Relaxed crystal structures

MgHgSeS (R3m), relaxed in r2SCAN+rVV10:
{"group": "R3m", "cell": {"a": 4.172, "c": 20.421}, "sites": [["Mg", "3a", 0, 0, 0], ["Hg", "3a", 0, 0, 0.4888], ["Se", "3a", 0, 0, 0.8739], ["S", "3a", 0, 0, 0.3639]]}

Hg5SeS4 (P3m1), relaxed in r2SCAN+rVV10:
{"group": "P3m1", "cell": {"a": 4.202, "c": 34.362}, "sites": [["Hg", "1a", 0, 0, 0], ["Hg", "1a", 0, 0, 0.1965], ["Hg", "1a", 0, 0, 0.3931], ["Hg", "1a", 0, 0, 0.5981], ["Hg", "1a", 0, 0, 0.8033], ["Hg", "1b", "1/3", "2/3", 0.0983], ["Hg", "1b", "1/3", "2/3", 0.2948], ["Hg", "1b", "1/3", "2/3", 0.491], ["Hg", "1b", "1/3", "2/3", 0.696], ["Hg", "1b", "1/3", "2/3", 0.9017], ["Se", "1a", 0, 0, 0.5206], ["Se", "1a", 0, 0, 0.7257], ["S", "1a", 0, 0, 0.1219], ["S", "1a", 0, 0, 0.3185], ["S", "1a", 0, 0, 0.9253], ["S", "1b", "1/3", "2/3", 0.0236], ["S", "1b", "1/3", "2/3", 0.2202], ["S", "1b", "1/3", "2/3", 0.4169], ["S", "1b", "1/3", "2/3", 0.622], ["S", "1b", "1/3", "2/3", 0.827]]}

Mg4HgS5 (R3m), relaxed in r2SCAN+rVV10:
{"group": "R3m", "cell": {"a": 4.031, "c": 49.283}, "sites": [["Mg", "3a", 0, 0, 0], ["Mg", "3a", 0, 0, 0.197], ["Mg", "3a", 0, 0, 0.3988], ["Mg", "3a", 0, 0, 0.7979], ["Hg", "3a", 0, 0, 0.597], ["S", "3a", 0, 0, 0.1473], ["S", "3a", 0, 0, 0.3492], ["S", "3a", 0, 0, 0.5455], ["S", "3a", 0, 0, 0.7482], ["S", "3a", 0, 0, 0.9505]]}
